Relaxed crystal structures

CaIn2P2 (P63/mmc), relaxed in PBE:
{"group": "P6_3/mmc", "cell": {"a": 4.077, "c": 17.573}, "sites": [["Ca", "2a", 0, 0, 0], ["In", "4f", "1/3", "2/3", 0.1697], ["P", "4f", "1/3", "2/3", 0.6018]]}

KCaP (P4/nmm), relaxed in PBE:
{"group": "P4/nmm", "origin": 2, "cell": {"a": 5.033, "c": 7.506}, "sites": [["Ca", "2a", 0.75, 0.25, 0], ["K", "2c", 0.25, 0.25, 0.62], ["P", "2c", 0.25, 0.25, 0.1873]]}

CaBe2P2 (P-3m1), relaxed in PBE:
{"group": "P-3m1", "cell": {"a": 3.741, "c": 6.61}, "sites": [["Ca", "1a", 0, 0, 0], ["Be", "2d", "1/3", "2/3", 0.623], ["P", "2d", "1/3", "2/3", 0.2847]]}

CaMg2P2 (P-3m1), relaxed in PBE:
{"group": "P-3m1", "cell": {"a": 4.248, "c": 6.957}, "sites": [["Ca", "1a", 0, 0, 0], ["Mg", "2d", "1/3", "2/3", 0.6351], ["P", "2d", "1/3", "2/3", 0.2521]]}

NaCaP (P-62m), relaxed in PBE:
{"group": "P-62m", "cell": {"a": 7.426, "c": 4.319}, "sites": [["Na", "3f", 0.2443, 0, 0], ["Ca", "3g", 0.587, 0, 0.5], ["P", "2c", "1/3", "2/3", 0], ["P", "1b", 0, 0, 0.5]]}

NaCaP (F-43m), relaxed in PBE:
{"group": "F-43m", "cell": {"a": 6.78}, "sites": [["P", "4a", 0, 0, 0], ["Ca", "4c", 0.25, 0.25, 0.25], ["Na", "4d", 0.75, 0.75, 0.75]]}

Ca2BeP2 (Ibam), relaxed in PBE:
{"group": "Ibam", "cell": {"a": 11.693, "b": 6.005, "c": 5.752}, "sites": [["Be", "4a", 0, 0, 0.25], ["P", "8j", 0.1087, 0.2018, 0], ["Ca", "8j", 0.3606, 0.1959, 0]]}
